Relaxed surfaces of ZnMg3O4 (P4/mmm)

Miller indices refer to the conventional cell with roughly a = 3.0 Å, c = 8.5 Å. A slab's termination, or an adsorbate's site, needn't be the most stable one. Unless it was free, the lattice is the bulk crystal's, which may come from another functional.

A (001) slab (6 Mg, 8 O and 2 Zn atoms), relaxed in r2SCAN with the first 8 atoms held:
16
Lattice="2.9863 0 0 0 2.9863 0 0 0 29.0933" pbc="T T F"
O 0 0 11.363
Mg 1.493 1.493 11.387
Zn 0 0 13.494
O 1.493 1.493 13.494
O 0 0 15.624
Mg 1.493 1.493 15.6
Mg 0 0 17.713
O 1.493 1.493 17.713
O 0 0 7.154
Mg 1.493 1.493 7.199
Mg 0 0 9.267
O 1.493 1.493 9.279
O 0 0 19.802
Mg 1.493 1.493 19.83
Zn 0 0 21.925
O 1.493 1.493 21.947

A (110) slab (15 Mg, 20 O and 5 Zn atoms), relaxed in r2SCAN:
40
Lattice="4.2233 0 0 0 8.4397 0 0 0 22.7666" pbc="T T F"
O 2.112 0 7.091
Zn 0 0 7.151
O 0 2.114 7.156
Mg 2.112 2.103 7.189
Mg 0 4.22 7.203
O 2.112 4.22 7.152
O 0 6.326 7.156
Mg 2.112 6.337 7.189
Zn 2.112 0 9.239
O 0 0 9.272
Mg 0 2.098 9.274
O 2.112 2.128 9.276
O 0 4.22 9.278
Mg 2.112 4.22 9.277
Mg 0 6.342 9.274
O 2.112 6.312 9.276
Zn 0 0 11.383
O 2.112 0 11.383
O 0 2.131 11.383
Mg 2.112 2.097 11.383
Mg 0 4.22 11.383
O 2.112 4.22 11.383
O 0 6.308 11.383
Mg 2.112 6.343 11.383
O 0 0 13.495
Zn 2.112 0 13.527
Mg 0 2.098 13.492
O 2.112 2.128 13.49
O 0 4.22 13.488
Mg 2.112 4.22 13.489
Mg 0 6.342 13.492
O 2.112 6.312 13.49
Zn 0 0 15.615
O 0 2.114 15.611
Mg 2.112 2.103 15.577
Mg 0 4.22 15.563
O 2.112 4.22 15.614
O 0 6.326 15.611
Mg 2.112 6.337 15.577
O 2.112 0 15.676
